Relaxed structures: F-43m InAs(110) on P3221 SiO2(01-11)

4 cells of InAs(110) on 3 of SiO2(01-11), with [1-12] along [1-213]; the film is strained by −1.9% and −2.7% in the plane and +2.0% along its normal. The learned potential PET-MAD placed the film on the substrate, for up to three pairs of terminations. DFT then relaxed up to 6 Å on each side of the interface, with the rest of the substrate held and the rest of the film rigid, and the same atoms of each slab alone.

The interface (44 As, 44 In, 108 O and 54 Si atoms), relaxed in r2SCAN+rVV10:
250
Lattice="-2.437 6.8404 0 -12.185 -6.8404 0 0 0 56" pbc="T T F"
O -13.514 -1.362 6.575
O -8.64 -1.362 6.575
O -3.766 -1.362 6.575
O -10.377 -3.368 7.374
O -7.94 3.472 7.374
O -3.065 3.472 7.374
Si -9.454 -2.025 7.689
Si -4.58 -2.025 7.689
Si -2.143 4.815 7.689
O -12.298 -5.225 7.839
O -9.861 1.616 7.839
O -4.987 1.616 7.839
Si -10.875 -4.575 8.26
Si -8.438 2.265 8.26
Si -3.564 2.265 8.26
O -12.319 0.99 8.388
O -7.445 0.99 8.388
O -2.571 0.99 8.388
O -10.539 -0.976 8.478
O -5.665 -0.976 8.478
Si -10.815 0.562 8.545
Si -5.941 0.562 8.545
Si -1.067 0.562 8.545
O -3.228 5.864 8.478
O -13.479 -2.534 9.047
O -8.605 -2.534 9.047
O -6.168 4.306 9.047
O -11.085 -4.132 9.82
O -8.648 2.708 9.82
O -3.774 2.708 9.82
O -10.47 0.84 10.491
O -5.596 0.84 10.491
O -0.722 0.84 10.491
Si -13.465 -2.137 10.579
Si -8.591 -2.137 10.579
Si -6.154 4.703 10.579
O -12.473 -0.868 10.862
O -7.599 -0.867 10.862
O -2.725 -0.868 10.862
Si -12.012 -4.604 11.012
Si -9.575 2.236 11.012
Si -4.701 2.236 11.012
O -10.006 -1.704 11.213
O -5.132 -1.704 11.213
O -2.695 5.136 11.213
O -13.042 -3.454 11.441
O -8.168 -3.454 11.441
Si -11.025 -0.511 11.433
Si -6.151 -0.511 11.433
Si -1.277 -0.511 11.433
O -5.731 3.386 11.441
O -11.078 -4.918 12.268
O -8.641 1.922 12.268
O -3.767 1.922 12.268
O -11.078 -0.194 13.008
O -6.204 -0.194 13.008
O -1.33 -0.194 13.008
Si -11.053 -4.657 13.864
Si -8.616 2.183 13.864
Si -3.742 2.183 13.864
O -12.947 -1.725 14.012
O -8.073 -1.725 14.012
O -3.199 -1.725 14.012
O -10.093 -3.396 14.184
O -7.656 3.445 14.184
O -2.782 3.444 14.184
Si -12.012 -0.438 14.299
Si -7.138 -0.438 14.299
Si -2.264 -0.438 14.299
O -12.53 -4.321 14.414
O -10.093 2.519 14.414
O -5.219 2.519 14.414
O -12.947 0.849 14.586
O -8.073 0.849 14.586
O -3.199 0.849 14.586
Si -13.49 -3.06 14.735
Si -8.616 -3.06 14.735
Si -6.179 3.78 14.735
O -11.078 -0.683 15.589
O -6.204 -0.683 15.589
O -1.33 -0.683 15.589
O -13.515 -2.799 16.33
O -8.641 -2.799 16.33
O -6.204 4.042 16.33
Si -11.053 -0.421 17.185
Si -6.179 -0.421 17.185
Si -1.305 -0.421 17.185
O -10.51 -4.33 17.333
O -8.073 2.51 17.333
O -3.199 2.51 17.333
O -10.093 0.84 17.506
O -5.219 0.84 17.506
O -0.345 0.84 17.506
Si -9.575 -3.043 17.621
Si -7.138 3.797 17.621
Si -2.264 3.797 17.621
O -12.53 -0.085 17.736
O -7.656 -0.085 17.736
O -2.782 -0.085 17.736
O -10.51 -1.756 17.908
O -5.636 -1.756 17.908
O -3.199 5.085 17.908
Si -11.053 -5.665 18.056
Si -8.616 1.176 18.056
Si -3.742 1.176 18.056
O -8.641 -3.287 18.911
O -6.204 3.553 18.911
O -1.33 3.553 18.911
O -11.078 -5.403 19.652
O -8.641 1.437 19.652
O -3.767 1.437 19.652
Si -8.601 -3.056 20.513
Si -13.499 -3.028 20.507
Si -6.137 3.892 20.503
O -10.56 -0.133 20.605
O -5.719 -0.033 20.698
O -12.55 -1.759 20.8
O -5.153 5.145 20.811
O -7.644 -1.81 20.883
O -0.605 -0.081 20.879
Si -9.601 1.128 20.906
Si -4.731 1.226 20.93
Si -11.91 -5.574 21.035
O -10.099 -2.73 21.005
O -5.166 -2.594 21.062
O -2.787 4.133 21.063
O -8.055 -4.399 21.226
O -12.931 -4.339 21.237
O -5.593 2.558 21.227
Si -11.064 -1.477 21.355
Si -6.185 -1.397 21.441
Si -3.694 5.41 21.471
O -8.63 0.741 22.128
O -3.78 0.948 22.193
O -10.937 -5.566 22.334
O -11.076 -1.318 22.942
O -6.2 -1.166 23.04
O -3.742 5.555 23.075
Si -8.511 1.221 23.654
Si -3.628 1.353 23.739
O -7.505 2.48 23.707
O -2.547 2.565 23.835
Si -10.85 -5.472 23.961
O -9.983 1.658 24.134
O -5.77 4.309 24.134
Si -11.733 -1.332 24.425
O -5.029 1.785 24.405
Si -4.682 5.49 24.391
O -9.897 -4.251 24.511
O -12.773 -2.611 24.532
Si -6.926 -1.205 24.49
O -12.696 -0.014 24.501
O -3.085 0.054 24.517
O -12.34 -5.197 24.572
O -7.793 -2.571 24.583
O -7.963 0.037 24.592
Si -6.233 2.849 24.656
Si -1.276 2.809 24.806
Si -8.344 -4.035 24.951
O -10.554 -1.355 25.491
O -5.851 -0.996 25.658
O -3.928 5.335 25.786
As -2.213 2.327 26.996
In -7.316 2.92 27.01
As -9.972 2.293 27.125
As -4.959 -1.272 27.209
In -2.396 -0.27 27.19
In -10.521 -0.285 27.281
As -13.019 -0.919 27.377
In -12.386 -3.276 28.053
As -8.826 -1.028 29.234
In -3.767 3.173 29.182
In -6.313 -0.288 29.277
As -6.24 2.309 29.32
In -8.557 -3.606 29.386
As -3.997 5.745 29.534
As -10.974 -4.522 29.738
In -13.719 -0.265 29.715
As -2.693 2.359 31.511
As -5.193 -1.088 31.552
In -9.841 -0.263 31.552
As -9.879 2.349 31.593
In -7.4 3.153 31.567
In -12.418 -3.647 31.724
As -12.323 -1.07 31.727
In -2.74 -0.251 31.691
As -11.17 -4.5 33.808
In -8.7 -3.682 33.808
As -8.733 -1.08 33.808
In -13.574 -0.261 33.808
In -6.263 -0.261 33.808
As -6.296 2.34 33.808
In -3.826 3.159 33.808
As -3.859 5.76 33.808
In -12.355 -3.682 36.002
As -12.389 -1.08 36.003
As -5.078 -1.08 36.003
In -9.918 -0.261 36.002
In -2.607 -0.261 36.002
As -9.952 2.34 36.003
As -2.641 2.34 36.003
In -7.481 3.159 36.002
As -11.17 -4.5 38.197
In -8.7 -3.682 38.197
As -8.733 -1.08 38.197
In -13.574 -0.261 38.197
In -6.263 -0.261 38.197
As -6.296 2.34 38.197
In -3.826 3.159 38.197
As -3.859 5.76 38.197
In -12.355 -3.682 40.392
As -12.389 -1.08 40.392
As -5.078 -1.08 40.392
In -9.918 -0.261 40.392
In -2.607 -0.261 40.392
As -9.952 2.34 40.392
As -2.641 2.34 40.392
In -7.481 3.159 40.392
As -11.17 -4.5 42.587
In -8.7 -3.682 42.587
As -8.733 -1.08 42.587
In -13.574 -0.261 42.587
In -6.263 -0.261 42.587
As -6.296 2.34 42.587
In -3.826 3.159 42.587
As -3.859 5.76 42.587
In -12.377 -3.665 44.743
In -9.94 -0.245 44.743
In -2.629 -0.245 44.743
In -7.503 3.175 44.743
As -12.417 -1.061 44.806
As -5.106 -1.061 44.806
As -9.98 2.359 44.806
As -2.669 2.359 44.806
As -11.163 -4.5 46.928
As -8.726 -1.079 46.928
As -6.289 2.341 46.928
As -3.852 5.761 46.928
In -8.688 -3.681 47.064
In -13.562 -0.261 47.064
In -6.251 -0.261 47.064
In -3.814 3.16 47.064
In -12.723 -3.417 48.686
In -10.286 0.003 48.686
In -2.975 0.003 48.686
In -7.849 3.423 48.686
As -12.576 -0.944 49.436
As -5.265 -0.944 49.436
As -10.139 2.477 49.436
As -2.828 2.477 49.436

The strained slab of F-43m InAs(110) alone (44 As and 44 In atoms), relaxed in r2SCAN+rVV10:
88
Lattice="-2.437 6.8404 0 -12.185 -6.8404 0 0 0 35.84" pbc="T T F"
As -12.555 -0.948 6.675
As -5.246 -0.948 6.675
As -10.119 2.472 6.675
As -2.808 2.473 6.675
In -12.705 -3.42 7.425
In -10.267 0 7.426
In -2.957 0.001 7.425
In -7.831 3.421 7.425
In -8.671 -3.688 9.038
In -13.545 -0.268 9.037
In -6.234 -0.267 9.039
In -3.797 3.153 9.039
As -11.15 -4.503 9.194
As -8.713 -1.083 9.195
As -6.277 2.338 9.195
As -3.839 5.759 9.194
As -12.405 -1.058 11.305
As -5.094 -1.058 11.305
As -9.968 2.362 11.305
As -2.657 2.363 11.305
In -12.363 -3.664 11.374
In -9.926 -0.244 11.374
In -2.615 -0.243 11.374
In -7.489 3.177 11.374
As -11.156 -4.502 13.53
In -8.686 -3.683 13.53
As -8.719 -1.082 13.53
In -13.56 -0.263 13.53
In -6.249 -0.263 13.53
As -6.282 2.338 13.53
In -3.812 3.157 13.53
As -3.845 5.759 13.53
In -12.341 -3.683 15.724
As -12.375 -1.082 15.725
As -5.064 -1.082 15.725
In -9.904 -0.263 15.724
In -2.593 -0.263 15.724
As -9.938 2.338 15.725
As -2.627 2.338 15.725
In -7.467 3.157 15.724
As -11.156 -4.502 17.919
In -8.686 -3.683 17.919
As -8.719 -1.082 17.919
In -13.56 -0.263 17.919
In -6.249 -0.263 17.919
As -6.282 2.338 17.919
In -3.812 3.157 17.919
As -3.845 5.759 17.919
In -12.341 -3.683 20.114
As -12.375 -1.082 20.114
As -5.064 -1.082 20.114
In -9.904 -0.263 20.114
In -2.593 -0.263 20.114
As -9.938 2.338 20.114
As -2.627 2.338 20.114
In -7.467 3.157 20.114
As -11.156 -4.502 22.309
In -8.686 -3.683 22.309
As -8.719 -1.082 22.309
In -13.56 -0.263 22.309
In -6.249 -0.263 22.309
As -6.282 2.338 22.309
In -3.812 3.157 22.309
As -3.845 5.759 22.309
In -12.363 -3.666 24.465
As -12.403 -1.062 24.529
As -5.092 -1.062 24.529
In -9.926 -0.246 24.465
In -2.615 -0.246 24.465
As -9.966 2.358 24.529
As -2.655 2.358 24.529
In -7.489 3.174 24.465
As -11.149 -4.501 26.65
As -8.712 -1.081 26.65
As -6.275 2.339 26.65
As -3.838 5.759 26.65
In -8.674 -3.682 26.786
In -13.548 -0.262 26.786
In -6.237 -0.262 26.786
In -3.8 3.158 26.786
In -12.709 -3.419 28.408
In -10.272 0.001 28.408
In -2.961 0.001 28.408
In -7.835 3.421 28.408
As -12.562 -0.945 29.158
As -5.251 -0.945 29.158
As -10.125 2.475 29.158
As -2.814 2.475 29.158
